Relaxed structures from a DFT study of an As dangling bond (backed by two Ga) near the interface of Al2O3 on As-terminated GaAs(001)

They can include metastable forms and reference structures, such as a clean host or a free molecule. Learned potentials proposed many of the starting structures, and made any amorphous part.

A reaction's end (Al56As56FGa48H4O78, net moment 1 μB), relaxed in r2SCAN:
243
Lattice="11.3358 0 0 0 11.3358 0 -0.0883 -0.3394 31.3893" pbc="T T T"
As 9.629 3.469 0.05
As 3.644 3.532 0.267
As 1.124 6.53 0.272
As 7.538 7.298 0.315
As 0.874 0.395 0.383
H 0.057 5.472 0.502
As 10.323 10.018 0.555
As 4.856 10.145 0.739
As 6.565 0.581 0.927
Ga 8.575 5.271 1.401
Ga 11.161 2.509 1.623
Ga 2.703 5.265 1.696
Ga 5.378 2.671 1.759
Ga 0.034 8.06 1.816
Ga 5.896 8.167 1.877
Ga 2.756 11.009 1.889
Ga 8.575 10.93 2.085
As 7.074 3.96 3.012
As 4.236 6.728 3.056
As 9.839 6.666 3.127
As 1.317 3.838 3.157
As 9.939 1.15 3.301
As 4.124 1.154 3.289
As 1.441 9.473 3.255
As 7.143 9.523 3.455
Ga 5.648 5.313 4.503
Ga 8.411 2.557 4.583
Ga 11.27 5.279 4.563
Ga 2.867 8.057 4.623
Ga 0.003 10.956 4.638
Ga 2.71 2.53 4.687
Ga 8.547 8.027 4.721
Ga 5.604 11.022 4.665
As 7.053 1.098 6.032
As 4.227 3.932 6.005
As 9.855 3.908 6.038
As 1.395 6.664 6.006
As 4.215 9.543 6.043
As 1.375 1.038 6.086
As 7.028 6.664 6.053
As 9.941 9.525 6.06
Ga 5.621 2.501 7.435
Ga 0.018 8.1 7.448
Ga 8.481 10.967 7.427
Ga 11.267 2.46 7.454
Ga 2.809 5.297 7.462
Ga 8.451 5.282 7.484
Ga 5.642 8.133 7.451
Ga 2.806 10.955 7.483
As 9.875 1.036 8.88
As 4.236 1.064 8.864
As 1.379 3.865 8.865
As 7.036 3.868 8.892
As 4.219 6.727 8.877
As 9.9 6.708 8.86
As 1.399 9.516 8.885
As 7.07 9.549 8.857
Ga 8.456 2.448 10.298
Ga 2.807 2.462 10.292
Ga 5.635 5.311 10.288
Ga 11.289 5.274 10.285
Ga 2.808 8.121 10.319
Ga 8.48 8.116 10.276
Ga 11.295 10.922 10.276
Ga 5.672 10.992 10.273
As 1.389 1 11.665
As 7.08 1.039 11.746
As 4.223 3.909 11.704
As 9.839 3.891 11.715
As 1.38 6.671 11.71
As 7.088 6.684 11.712
As 9.867 9.521 11.717
As 4.256 9.571 11.676
Ga 11.263 2.406 13.021
Ga 5.693 2.543 13.109
Ga 11.249 8.046 13.103
Ga 5.68 8.147 13.056
Ga 2.855 10.982 13.106
Ga 2.79 5.278 13.166
Ga 8.433 5.266 13.236
Ga 8.489 10.934 13.184
As 1.332 3.75 14.448
As 1.403 9.46 14.412
As 9.902 1.066 14.545
As 4.256 1.159 14.468
As 4.286 6.776 14.497
As 9.903 6.662 14.65
As 7.028 9.498 14.579
As 7.027 3.858 14.709
Ga 0.19 11.041 15.795
Ga 2.826 8.151 15.914
Ga 5.631 11.055 15.865
Ga 2.804 2.49 15.971
Ga 11.197 4.982 15.97
Ga 8.533 2.421 16.141
Ga 5.487 5.302 16.055
Ga 8.433 8.082 16.06
As 1.902 6.049 17.003
As 9.957 9.71 17.073
As 3.687 10.174 17.156
As 1.854 0.611 17.371
As 3.679 4.333 17.439
As 7.055 0.872 17.47
As 7.046 6.648 17.535
As 10.117 3.557 17.579
H 5.96 1.908 17.666
H 1.45 6.317 18.421
F 7.212 3.61 18.729
Al 8.523 5.031 18.784
Al 10.058 9.879 19.45
Al 4.26 10.303 19.511
O 9.719 6.1 19.666
Al 6.394 7.429 19.725
O 10.917 8.354 19.937
O 5.075 8.772 20.022
O 8.436 10.207 20.034
O 5.321 0.34 20.086
O 2.244 7.527 20.231
O 2.588 10.35 20.177
Al 7.303 0.187 20.282
O 2.713 2.001 20.259
Al 1.483 0.602 20.444
O 5.378 3.289 20.443
Al 1.208 9.103 20.393
O 0.083 10.682 20.388
O 8.286 1.68 20.494
O 5.128 6.296 20.453
Al 4.421 1.822 20.602
O 0.27 1.989 20.601
Al 7.201 3.167 20.558
O 8.193 4.57 20.596
O 0.374 4.67 20.633
Al 3.949 7.591 20.71
O 2.845 4.719 20.808
Al 1.56 5.947 20.799
O 7.756 7.809 20.767
Al 1.538 3.3 20.939
Al 9.6 7.433 20.872
Al 9.931 4.826 21.018
Al 4.586 4.739 21.151
Al 9.99 1.724 21.285
Al 7.876 9.257 21.873
O 9.806 3.295 22.13
O 9.613 8.96 22.105
O 7.234 10.948 22.08
O 9.858 6.173 22.203
O 1.069 9.088 22.167
O 1.767 0.631 22.301
O 4.363 1.725 22.366
O 3.772 7.749 22.445
Al 10.939 10.158 22.396
O 10.152 0.436 22.478
O 6.987 2.864 22.484
O 1.357 6.4 22.52
O 1.503 3.469 22.891
O 4.851 4.576 22.864
O 4.152 10.267 22.943
Al 3.403 0.408 23.047
Al 2.079 7.95 23.025
O 6.69 8.552 23.164
Al 8.518 3.108 23.324
Al 4.948 8.835 23.271
Al 5.464 2.652 23.398
Al 1.347 1.829 23.576
Al 7.512 0.281 23.715
Al 1.321 5.083 23.705
Al 9.548 5.974 23.901
O 8.63 1.605 24.195
O 11.195 10.361 24.196
O 8.47 4.551 24.312
O 6.004 0.938 24.351
Al 10.034 0.461 24.511
O 2.732 1.147 24.515
O 8.753 7.433 24.458
O 8.647 10.459 24.538
O -0.03 1.824 24.616
Al 4.614 5.079 24.594
O 2.768 5.626 24.6
O 11.108 5.388 24.655
O 2.065 8.526 24.678
Al 6.754 7.688 24.822
O 4.993 3.339 24.935
O 4.938 8.263 24.94
O 6.287 5.962 25.035
Al 9.117 8.939 25.333
Al 0.778 9.559 25.408
Al 7.505 4.895 25.808
Al 3.496 9.012 25.811
Al 5.618 0.374 25.984
O 4.245 10.609 25.958
Al 2.854 0.564 26.199
O 7.576 8.556 26.265
O 10.727 8.778 26.292
Al -0.016 2.003 26.39
Al 2.742 6.035 26.386
O 1.9 10.377 26.424
O 10.295 0.542 26.507
O 4.159 5.04 26.491
Al 10.832 5.13 26.476
O 8.996 5.621 26.589
Al 4.751 3.389 26.711
O 4.469 1.529 26.834
O 1.707 1.895 26.829
O 6.987 0.07 26.932
O 10.623 3.482 26.979
O 6.574 3.841 26.955
O 1.145 5.62 26.968
O 3.176 7.689 26.967
Al 7.714 8.418 27.988
Al 11.118 8.699 28.107
Al 10.33 0.334 28.275
O 3.764 3.161 28.425
Al 8.837 5.666 28.369
O 7.428 6.749 28.484
Al 6.944 0.153 28.646
Al 1.727 2.377 28.574
O 9.408 8.617 28.621
Al 4.449 1.412 28.745
O 11.206 1.784 28.744
Al 6.826 3.581 28.727
O 10.552 5.536 28.664
O 1.046 7.635 28.682
O 0.19 10.355 28.671
Al 2.967 7.72 28.761
O 8.496 4.033 28.877
Al 1.049 5.752 28.899
O 5.145 -0.224 29.003
O 6.245 1.943 28.992
O 8.803 0.028 29.117
O 2.664 0.901 29.067
Al 10.543 3.55 29.062
O 2.917 5.909 29.075
O 1.065 3.912 29.153
O 7.108 9.543 29.231
O 4.851 7.799 29.289
O 5.673 4.868 29.389
O 2.952 9.44 29.374
Al 1.754 10.754 29.547
Al 3.915 4.5 29.626
Al 6.114 6.577 29.734
Al 4.77 9.556 29.735
Al 8.803 9.742 29.956
H 6.859 0.408 30.862

A reaction's end (Al56As56FGa48H4O78, net moment 1 μB), relaxed in r2SCAN under constraints:
243
Lattice="11.3358 0 0 0 11.3358 0 -0.0883 -0.3394 31.3893" pbc="T T T"
As 9.627 3.468 0.055
As 3.639 3.526 0.271
As 1.125 6.531 0.274
As 7.542 7.305 0.312
As 0.874 0.4 0.383
H 0.058 5.475 0.511
As 10.326 10.02 0.556
As 4.857 10.15 0.741
As 6.567 0.586 0.923
Ga 8.58 5.28 1.405
Ga 11.166 2.518 1.629
Ga 2.707 5.27 1.697
Ga 5.383 2.676 1.759
Ga 0.039 8.067 1.817
Ga 5.9 8.175 1.879
Ga 2.759 11.018 1.891
Ga 8.579 10.937 2.083
As 7.077 3.969 3.01
As 4.24 6.737 3.052
As 9.844 6.677 3.128
As 1.32 3.848 3.159
As 4.128 1.163 3.289
As 9.942 1.159 3.299
As 1.444 9.483 3.256
As 7.147 9.534 3.454
Ga 5.653 5.326 4.502
Ga 8.417 2.568 4.582
Ga 11.276 5.292 4.565
Ga 2.873 8.069 4.622
Ga 0.007 10.97 4.639
Ga 2.716 2.542 4.688
Ga 8.551 8.041 4.722
Ga 5.611 11.034 4.667
As 7.06 1.112 6.03
As 4.231 3.948 6.003
As 9.86 3.921 6.035
As 1.401 6.679 6.004
As 4.22 9.557 6.041
As 1.378 1.053 6.084
As 7.031 6.679 6.05
As 9.942 9.544 6.059
Ga 5.63 2.518 7.43
Ga 0.023 8.121 7.443
Ga 8.486 10.985 7.435
Ga 11.273 2.478 7.455
Ga 2.815 5.316 7.463
Ga 8.457 5.299 7.48
Ga 5.647 8.15 7.452
Ga 2.812 10.972 7.48
As 9.904 6.731 8.849
As 4.245 1.082 8.854
As 9.882 1.058 8.884
As 1.384 3.884 8.863
As 7.042 3.888 8.885
As 4.223 6.749 8.878
As 1.402 9.536 8.878
As 7.071 9.566 8.86
Ga 2.821 2.48 10.281
Ga 8.46 2.475 10.3
Ga 5.644 5.331 10.284
Ga 11.296 5.305 10.275
Ga 2.81 8.148 10.318
Ga 8.488 8.133 10.275
Ga -0.03 10.944 10.278
Ga 5.67 11.013 10.276
As 1.416 1.019 11.658
As 7.082 1.062 11.74
As 4.23 3.931 11.697
As 9.843 3.933 11.702
As 1.383 6.697 11.707
As 7.091 6.705 11.711
As 9.872 9.543 11.709
As 4.244 9.6 11.679
Ga 11.286 2.448 12.975
Ga 5.68 8.18 13.042
Ga 5.694 2.563 13.104
Ga 11.256 8.076 13.101
Ga 2.855 11.004 13.143
Ga 2.8 5.305 13.157
Ga 8.441 5.298 13.246
Ga 8.487 10.955 13.176
As 1.349 3.771 14.43
As 1.38 9.489 14.443
As 9.969 1.079 14.472
As 4.277 1.193 14.5
As 4.291 6.803 14.488
As 7.008 9.531 14.56
As 7.038 3.859 14.708
As 9.895 6.723 14.657
Ga 0.136 11.03 15.849
Ga 11.209 5.028 15.913
Ga 2.83 8.178 15.905
Ga 5.686 11.126 15.919
Ga 2.802 2.514 15.987
Ga 5.487 5.316 16.04
Ga 8.589 2.369 16.061
Ga 8.463 8.201 16.064
As 1.893 6.081 16.992
As 9.659 10.05 17.121
As 3.703 10.199 17.144
As 1.853 0.621 17.382
As 3.673 4.375 17.442
As 7.35 0.652 17.472
As 10.121 3.578 17.509
As 7.048 6.707 17.503
H 6.788 2.634 17.899
F 6.691 3.576 18.226
H 1.413 6.336 18.405
Al 8.648 5.17 18.619
Al 10.047 9.854 19.436
Al 4.246 10.278 19.494
O 9.729 6.112 19.676
Al 6.392 7.408 19.722
O 10.905 8.338 19.949
O 5.066 8.747 20.019
O 5.313 0.312 20.075
O 8.436 10.145 20.131
O 8.192 4.385 20.245
O 2.235 7.503 20.233
O 2.58 10.327 20.177
Al 7.279 0.135 20.256
O 2.715 1.992 20.274
Al 1.475 0.581 20.426
Al 1.199 9.084 20.393
O 0.069 10.662 20.404
O 8.243 1.627 20.541
O 5.433 3.254 20.481
O 5.126 6.268 20.452
Al 4.427 1.795 20.599
O 0.252 1.969 20.61
O 0.351 4.642 20.626
Al 3.942 7.564 20.705
Al 7.212 3.089 20.791
O 2.834 4.695 20.815
Al 1.542 5.923 20.788
O 7.746 7.761 20.787
Al 1.525 3.278 20.943
Al 9.887 4.773 20.94
Al 9.592 7.423 20.903
Al 4.58 4.715 21.153
Al 9.973 1.677 21.288
Al 7.879 9.247 21.864
O 9.714 3.275 22.089
O 9.614 8.907 22.148
O 7.204 10.928 22.104
O 9.754 6.079 22.176
O 1.067 9.066 22.17
O 1.761 0.618 22.295
O 4.383 1.69 22.367
O 3.766 7.72 22.442
Al 10.935 10.131 22.396
O 10.137 0.408 22.491
O 1.327 6.379 22.511
O 7.003 2.904 22.587
O 1.481 3.449 22.891
O 4.841 4.554 22.868
Al 3.391 0.383 23.038
Al 2.074 7.922 23.022
O 4.137 10.239 22.961
O 6.686 8.53 23.169
Al 4.943 8.809 23.269
Al 5.446 2.606 23.448
Al 8.56 3.071 23.413
Al 1.339 1.806 23.578
Al 7.509 0.232 23.738
Al 1.311 5.066 23.702
Al 9.537 5.945 23.896
O 8.631 1.556 24.231
O 11.206 10.344 24.197
O 6.011 0.936 24.368
O 8.49 4.52 24.367
Al 10.04 0.42 24.538
O 2.73 1.129 24.51
O 8.75 7.398 24.462
O -0.041 1.809 24.616
Al 4.602 5.064 24.598
O 11.1 5.375 24.648
O 2.756 5.612 24.596
O 8.653 10.42 24.556
O 2.06 8.494 24.678
Al 6.744 7.668 24.822
O 4.929 8.237 24.94
O 4.951 3.322 24.952
O 6.287 5.938 25.033
Al 9.114 8.897 25.342
Al 0.779 9.529 25.408
Al 7.503 4.896 25.841
Al 3.491 9 25.81
Al 5.614 0.364 26.002
O 4.249 10.594 25.957
Al 2.853 0.548 26.198
O 7.569 8.527 26.267
O 10.726 8.754 26.294
Al -0.021 1.991 26.397
Al 2.729 6.031 26.385
O 1.906 10.354 26.413
O 10.298 0.52 26.509
O 4.149 5.04 26.493
Al 10.822 5.122 26.476
O 8.996 5.626 26.614
Al 4.732 3.386 26.728
O 4.461 1.516 26.842
O 1.705 1.878 26.826
O 6.99 0.058 26.937
O 10.614 3.473 26.969
O 6.559 3.832 26.963
O 1.132 5.615 26.969
O 3.167 7.682 26.97
Al 7.707 8.402 27.993
Al 11.114 8.685 28.112
Al 10.327 0.318 28.281
O 3.759 3.154 28.426
Al 8.837 5.66 28.395
O 7.419 6.736 28.491
Al 1.724 2.364 28.572
O 9.403 8.601 28.622
Al 6.942 0.138 28.654
O 11.2 1.775 28.733
Al 6.817 3.571 28.737
O 10.549 5.517 28.689
O 1.041 7.624 28.686
O 0.191 10.342 28.67
Al 4.445 1.399 28.752
Al 2.962 7.709 28.765
O 8.486 4.023 28.881
Al 1.045 5.742 28.909
O 5.141 -0.237 29.001
O 6.239 1.931 28.995
O 8.801 0.012 29.122
O 2.66 0.89 29.069
Al 10.541 3.542 29.078
O 2.911 5.899 29.075
O 1.065 3.899 29.153
O 7.103 9.532 29.231
O 4.843 7.789 29.294
O 5.665 4.859 29.397
O 2.946 9.43 29.378
Al 3.906 4.491 29.634
Al 1.75 10.744 29.556
Al 6.107 6.568 29.743
Al 4.762 9.546 29.741
Al 8.797 9.724 29.964
H 6.857 0.411 30.856

A reaction's end (Al56As56FGa48H4O78, net moment 1 μB), relaxed in r2SCAN:
243
Lattice="11.3358 0 0 0 11.3358 0 -0.0883 -0.3394 31.3893" pbc="T T T"
As 10.059 3.91 0.199
As 3.622 3.543 0.265
As 1.132 6.524 0.295
As 7.499 7.287 0.343
As 0.862 0.371 0.393
H 0.013 5.353 0.413
As 10.305 9.995 0.563
As 4.827 10.116 0.735
As 6.528 0.547 0.945
Ga 8.479 5.352 1.566
Ga 11.25 2.439 1.733
Ga 2.693 5.25 1.726
Ga 5.328 2.64 1.765
Ga 0.015 8.025 1.839
Ga 5.855 8.15 1.904
Ga 2.74 10.977 1.912
Ga 8.546 10.886 2.098
As 7.038 3.905 3.044
As 4.213 6.707 3.094
As 1.343 3.825 3.227
As 9.834 6.671 3.205
As 4.108 1.121 3.315
As 9.899 1.122 3.315
As 1.422 9.441 3.276
As 7.119 9.493 3.481
Ga 5.628 5.291 4.545
Ga 8.398 2.53 4.638
Ga 11.259 5.249 4.628
Ga 2.722 2.492 4.749
Ga 2.844 8.032 4.669
Ga -0.01 10.931 4.665
Ga 5.592 10.993 4.705
Ga 8.52 8.024 4.786
As 1.362 1.004 6.117
As 7.045 1.06 6.073
As 4.234 3.895 6.051
As 9.845 3.875 6.082
As 1.381 6.639 6.056
As 7.014 6.63 6.09
As 4.202 9.513 6.078
As 9.927 9.516 6.101
Ga 11.263 2.424 7.504
Ga 5.621 2.457 7.496
Ga 2.801 5.257 7.507
Ga 8.438 5.251 7.534
Ga -0.006 8.082 7.504
Ga 5.621 8.092 7.498
Ga 2.792 10.919 7.53
Ga 8.47 10.936 7.498
As 4.228 1.014 8.908
As 9.881 1.003 8.928
As 1.38 3.822 8.905
As 7.037 3.828 8.935
As 4.207 6.68 8.916
As 9.88 6.681 8.903
As 1.387 9.486 8.93
As 7.05 9.5 8.902
Ga 2.81 2.415 10.349
Ga 5.624 5.257 10.336
Ga 11.295 5.25 10.319
Ga 8.447 8.067 10.348
Ga 5.642 10.922 10.34
Ga 8.466 2.415 10.352
Ga 2.784 8.066 10.361
Ga 11.304 10.903 10.351
As 1.417 0.969 11.748
As 9.864 3.87 11.739
As 4.216 9.482 11.734
As 9.867 9.477 11.743
As 7.074 0.989 11.755
As 4.215 3.867 11.757
As 1.375 6.625 11.763
As 7.048 6.619 11.778
Ga -0.011 2.45 13.081
Ga 5.691 2.474 13.138
Ga 2.792 5.239 13.244
Ga 5.58 8.021 13.151
Ga 11.24 8.011 13.154
Ga 2.84 10.882 13.207
Ga 8.484 10.894 13.197
Ga 8.452 5.216 13.277
As 4.322 1.039 14.503
As 9.941 1.058 14.484
As 1.347 9.393 14.527
As 6.999 9.415 14.53
As 1.374 3.765 14.579
As 7.072 3.757 14.713
As 9.894 6.63 14.683
As 4.207 6.675 14.683
Ga 0.076 11 15.846
Ga 5.729 10.958 15.943
Ga 2.853 2.354 15.964
Ga 8.403 8.069 16.037
Ga 8.589 2.321 16.135
Ga 5.519 5.11 16.095
Ga 11.275 5.078 16.088
Ga 2.654 8.007 16.108
As 9.479 10.043 17.111
As 3.7 10.107 17.162
As 7.61 0.377 17.449
As 1.835 0.533 17.367
As 10.113 3.538 17.546
As 3.968 3.876 17.492
As 7.024 6.614 17.518
As 1.313 6.495 17.586
H 0.223 7.543 17.706
H 4.995 2.804 17.813
Al 8.709 5.19 18.636
F 7.02 2.824 18.722
Al 10.079 9.909 19.436
Al 4.312 10.345 19.49
O 9.795 6.173 19.636
Al 6.429 7.439 19.721
O 10.941 8.414 19.95
O 5.386 0.397 20.021
O 5.15 8.824 20.036
O 2.74 2.044 20.225
O 2.314 7.662 20.209
O 8.491 10.155 20.161
O 2.653 10.429 20.191
Al 7.353 0.163 20.276
O 8.244 4.469 20.266
O 0.122 10.725 20.344
Al 1.524 0.645 20.415
Al 7.218 3.083 20.425
O 5.146 6.338 20.436
Al 1.262 9.178 20.374
Al 4.455 1.873 20.54
O 5.382 3.36 20.474
Al 1.54 6.006 20.45
O 8.354 1.612 20.564
O 0.301 2.012 20.594
O 0.365 4.669 20.566
O 2.838 4.776 20.703
Al 3.994 7.653 20.702
O 7.788 7.785 20.775
Al 1.56 3.35 20.877
Al 9.931 4.805 20.921
Al 9.637 7.463 20.875
Al 4.562 4.79 21.105
Al 10.03 1.725 21.276
Al 7.912 9.263 21.859
O 9.793 3.324 22.08
O 9.783 6.128 22.135
O 7.212 10.932 22.087
O 9.647 8.925 22.164
O 1.11 9.143 22.151
O 1.803 0.657 22.277
O 4.4 1.731 22.317
O 1.355 6.427 22.335
O 7.001 2.922 22.428
O 3.815 7.761 22.439
Al 10.964 10.148 22.386
O 10.205 0.437 22.477
O 1.532 3.49 22.826
O 4.816 4.601 22.831
Al 2.093 7.932 22.942
Al 3.435 0.436 23.016
O 4.152 10.276 23.019
O 6.716 8.547 23.168
Al 5.46 2.746 23.304
Al 8.518 3.112 23.274
Al 4.976 8.847 23.268
Al 1.378 1.86 23.523
Al 1.331 5.135 23.531
Al 7.506 0.285 23.698
Al 9.533 5.969 23.83
O 8.644 1.611 24.147
O 11.195 10.35 24.191
O 6.016 0.943 24.345
O 8.481 4.543 24.297
Al 10.049 0.466 24.445
O 2.758 1.186 24.492
O 11.119 5.398 24.549
O 2.745 5.664 24.514
O 8.768 7.411 24.459
O 8.657 10.472 24.532
O -0.002 1.834 24.571
Al 4.599 5.101 24.552
O 2.07 8.482 24.631
Al 6.765 7.694 24.813
O 5.042 3.371 24.893
O 4.957 8.271 24.942
O 6.287 5.968 25.025
Al 9.137 8.942 25.295
Al 0.797 9.521 25.359
Al 7.509 4.896 25.773
Al 3.497 9.023 25.77
Al 5.637 0.381 25.963
O 4.26 10.616 25.982
Al 2.868 0.554 26.154
Al 0.013 2.003 26.328
Al 10.843 5.125 26.331
Al 2.702 6.067 26.289
O 7.605 8.55 26.259
O 10.745 8.769 26.272
O 4.095 5.03 26.436
O 1.917 10.354 26.367
O 10.307 0.575 26.498
O 9.023 5.588 26.585
Al 4.755 3.402 26.658
O 4.489 1.55 26.817
O 1.714 1.864 26.826
O 6.997 0.08 26.932
O 10.677 3.498 26.939
O 6.575 3.867 26.947
O 1.107 5.663 26.918
O 3.165 7.692 26.935
Al 7.749 8.411 27.978
Al 11.139 8.718 28.072
Al 10.343 0.366 28.256
O 3.759 3.16 28.419
Al 8.862 5.633 28.361
O 7.471 6.739 28.502
Al 6.955 0.15 28.638
Al 1.766 2.384 28.553
O 9.438 8.635 28.611
Al 4.466 1.412 28.716
Al 6.837 3.577 28.702
O 10.554 5.517 28.739
O 1.048 7.641 28.672
Al 2.974 7.718 28.726
O 0.205 10.378 28.654
O 11.196 1.816 28.775
Al 1.05 5.764 28.841
Al 10.587 3.577 28.935
O 8.532 3.98 28.887
O 5.16 -0.223 29.009
O 6.26 1.945 28.997
O 8.821 0.059 29.125
O 2.679 0.904 29.075
O 1.096 3.927 29.099
O 2.912 5.918 29.075
O 7.142 9.543 29.223
O 4.869 7.8 29.264
O 5.68 4.864 29.376
O 2.956 9.438 29.357
Al 1.766 10.76 29.533
Al 3.913 4.505 29.609
Al 6.124 6.572 29.72
Al 4.768 9.553 29.719
Al 8.835 9.764 29.929
H 6.829 0.367 30.879

A reaction's end (Al56As56FGa48H3O78), relaxed in r2SCAN:
242
Lattice="11.3358 0 0 0 11.3358 0 -0.0883 -0.3394 31.3893" pbc="T T T"
As 9.634 3.467 0.049
As 3.638 3.539 0.273
As 1.133 6.543 0.276
As 7.533 7.299 0.321
As 0.875 0.404 0.378
H 0.064 5.488 0.509
As 10.326 10.027 0.556
As 4.855 10.156 0.735
As 6.563 0.593 0.921
Ga 8.578 5.277 1.402
Ga 11.167 2.522 1.629
Ga 2.707 5.279 1.7
Ga 5.378 2.682 1.758
Ga 0.038 8.072 1.818
Ga 5.893 8.18 1.88
Ga 2.755 11.022 1.889
Ga 8.575 10.946 2.079
As 7.071 3.974 3.013
As 4.234 6.746 3.059
As 9.838 6.683 3.127
As 1.317 3.856 3.16
As 4.123 1.17 3.29
As 9.936 1.166 3.298
As 1.436 9.492 3.259
As 7.142 9.542 3.452
Ga 5.646 5.333 4.504
Ga 8.41 2.573 4.582
Ga 11.269 5.299 4.564
Ga 2.863 8.077 4.625
Ga -0.004 10.978 4.641
Ga 2.709 2.549 4.689
Ga 8.543 8.049 4.721
Ga 5.604 11.039 4.666
As 7.051 1.118 6.033
As 9.85 3.931 6.035
As 4.22 3.958 6.007
As 1.389 6.688 6.008
As 4.21 9.567 6.043
As 1.366 1.064 6.087
As 7.021 6.69 6.052
As 9.927 9.555 6.064
Ga 5.618 2.524 7.429
Ga 0.009 8.132 7.442
Ga 8.472 10.996 7.445
Ga 11.26 2.49 7.457
Ga 2.801 5.326 7.468
Ga 8.446 5.309 7.478
Ga 5.633 8.158 7.454
Ga 2.8 10.982 7.479
As 9.887 6.745 8.849
As 4.228 1.093 8.856
As 9.87 1.074 8.893
As 1.366 3.897 8.872
As 7.029 3.896 8.882
As 4.207 6.762 8.886
As 1.388 9.548 8.877
As 7.047 9.578 8.87
Ga 2.807 2.491 10.285
Ga 8.442 2.491 10.306
Ga 5.629 5.334 10.279
Ga 11.276 5.325 10.279
Ga 8.469 8.144 10.274
Ga 2.789 8.163 10.322
Ga 5.639 11.021 10.286
Ga 11.3 10.96 10.28
As 1.412 1.029 11.671
As 7.055 1.076 11.739
As 4.214 3.943 11.699
As 9.82 3.959 11.711
As 1.365 6.712 11.715
As 7.072 6.708 11.709
As 4.202 9.619 11.703
As 9.858 9.558 11.7
Ga 11.287 2.481 12.96
Ga 5.637 8.165 13.024
Ga 5.661 2.566 13.109
Ga 11.24 8.102 13.097
Ga 2.785 5.318 13.16
Ga 2.828 11.026 13.201
Ga 8.472 10.969 13.158
Ga 8.414 5.32 13.266
As 9.927 1.135 14.434
As 1.353 3.777 14.43
As 4.257 6.822 14.504
As 1.307 9.517 14.491
As 6.979 9.523 14.516
As 4.282 1.211 14.555
As 6.989 3.874 14.717
As 9.879 6.76 14.664
Ga 11.211 5.057 15.882
Ga 2.811 8.225 15.924
Ga 0.056 11.118 15.852
Ga 5.718 11.099 15.922
Ga 8.55 2.404 16.043
Ga 2.78 2.524 16.04
Ga 8.387 8.203 16.045
Ga 5.426 5.309 16.055
As 1.867 6.128 16.981
As 9.439 10.202 17.134
As 3.709 10.218 17.16
As 7.552 0.535 17.438
As 1.81 0.619 17.39
As 10.133 3.579 17.46
As 3.607 4.402 17.481
As 7.04 6.66 17.517
H 1.347 6.38 18.38
F 4.585 1.819 18.49
Al 8.731 5.195 18.585
Al 10.01 9.906 19.46
Al 4.295 10.273 19.521
O 9.774 6.114 19.671
Al 6.4 7.393 19.74
O 10.89 8.379 19.871
O 5.073 8.711 19.999
O 8.245 4.318 20.14
O 5.427 0.183 20.18
Al 4.48 1.843 20.215
O 2.232 7.497 20.214
O 8.407 10.136 20.174
O 2.595 10.331 20.159
O 2.681 2.008 20.29
Al 7.25 0.095 20.446
Al 1.484 0.603 20.433
O 5.538 3.328 20.419
Al 1.206 9.097 20.363
O 0.069 10.678 20.398
O 5.141 6.26 20.457
O 8.231 1.592 20.596
O 0.231 1.973 20.624
O 0.369 4.635 20.618
Al 3.942 7.545 20.693
Al 7.257 3.09 20.836
O 2.857 4.7 20.813
Al 1.564 5.912 20.785
O 7.77 7.737 20.789
Al 1.541 3.268 20.947
Al 9.91 4.756 20.928
Al 9.619 7.427 20.884
Al 4.608 4.696 21.135
Al 9.972 1.668 21.314
Al 7.902 9.197 21.913
O 9.699 3.279 22.092
O 9.65 8.885 22.136
O 1.071 9.053 22.137
O 4.447 1.726 22.193
O 9.756 6.068 22.156
O 7.257 10.876 22.212
O 1.777 0.604 22.286
O 3.77 7.728 22.427
Al 10.959 10.129 22.394
O 10.144 0.394 22.508
O 1.334 6.377 22.501
O 7.025 2.939 22.612
Al 3.476 0.441 22.923
O 1.493 3.448 22.889
O 4.852 4.551 22.854
Al 2.081 7.924 23.005
O 4.157 10.254 22.953
O 6.689 8.484 23.167
Al 4.948 8.815 23.259
Al 5.414 2.634 23.368
Al 8.572 3.069 23.443
Al 1.39 1.796 23.567
Al 1.329 5.063 23.691
Al 7.532 0.228 23.816
Al 9.554 5.946 23.881
O 11.226 10.324 24.188
O 8.662 1.555 24.261
O 6.011 0.937 24.357
O 8.517 4.527 24.379
Al 10.076 0.408 24.538
O 2.819 1.154 24.453
O 8.773 7.397 24.457
O 0.007 1.787 24.606
Al 4.613 5.056 24.585
O 11.116 5.376 24.633
O 2.771 5.611 24.585
O 8.686 10.411 24.598
O 2.069 8.478 24.666
Al 6.739 7.661 24.828
O 4.955 3.314 24.921
O 4.933 8.238 24.932
O 6.297 5.932 25.034
Al 9.132 8.879 25.36
Al 0.796 9.515 25.398
Al 7.52 4.899 25.842
Al 3.498 9.005 25.799
Al 5.622 0.369 25.987
O 4.27 10.59 25.959
Al 2.884 0.551 26.14
O 7.579 8.506 26.273
O 10.749 8.744 26.297
Al 0.012 1.988 26.383
Al 2.742 6.032 26.371
O 1.927 10.361 26.377
O 10.332 0.518 26.501
O 4.156 5.031 26.483
Al 10.837 5.118 26.454
O 9.016 5.627 26.621
Al 4.745 3.377 26.697
O 4.478 1.518 26.831
O 1.74 1.873 26.802
O 7.005 0.062 26.916
O 6.569 3.828 26.95
O 10.643 3.47 26.952
O 1.141 5.621 26.959
O 3.177 7.683 26.962
Al 7.723 8.39 28
Al 11.132 8.682 28.111
Al 10.352 0.322 28.268
O 3.761 3.145 28.419
Al 8.857 5.647 28.4
Al 1.767 2.369 28.55
O 7.439 6.726 28.504
Al 6.958 0.136 28.633
O 9.421 8.601 28.621
Al 4.459 1.389 28.733
O 11.231 1.776 28.718
Al 6.826 3.566 28.722
O 10.566 5.503 28.708
O 1.055 7.62 28.686
O 0.21 10.341 28.663
Al 2.975 7.708 28.756
O 8.496 4.009 28.872
Al 1.06 5.739 28.897
O 5.159 -0.245 28.985
O 6.249 1.925 28.984
O 8.821 0.02 29.104
O 2.68 0.89 29.072
Al 10.573 3.536 29.071
O 1.093 3.897 29.142
O 2.925 5.899 29.07
O 7.126 9.536 29.226
O 4.859 7.788 29.287
O 5.672 4.851 29.387
O 2.957 9.429 29.372
Al 3.914 4.486 29.622
Al 1.766 10.748 29.551
Al 6.114 6.559 29.742
Al 4.772 9.546 29.732
Al 8.818 9.738 29.95
H 6.851 0.42 30.854
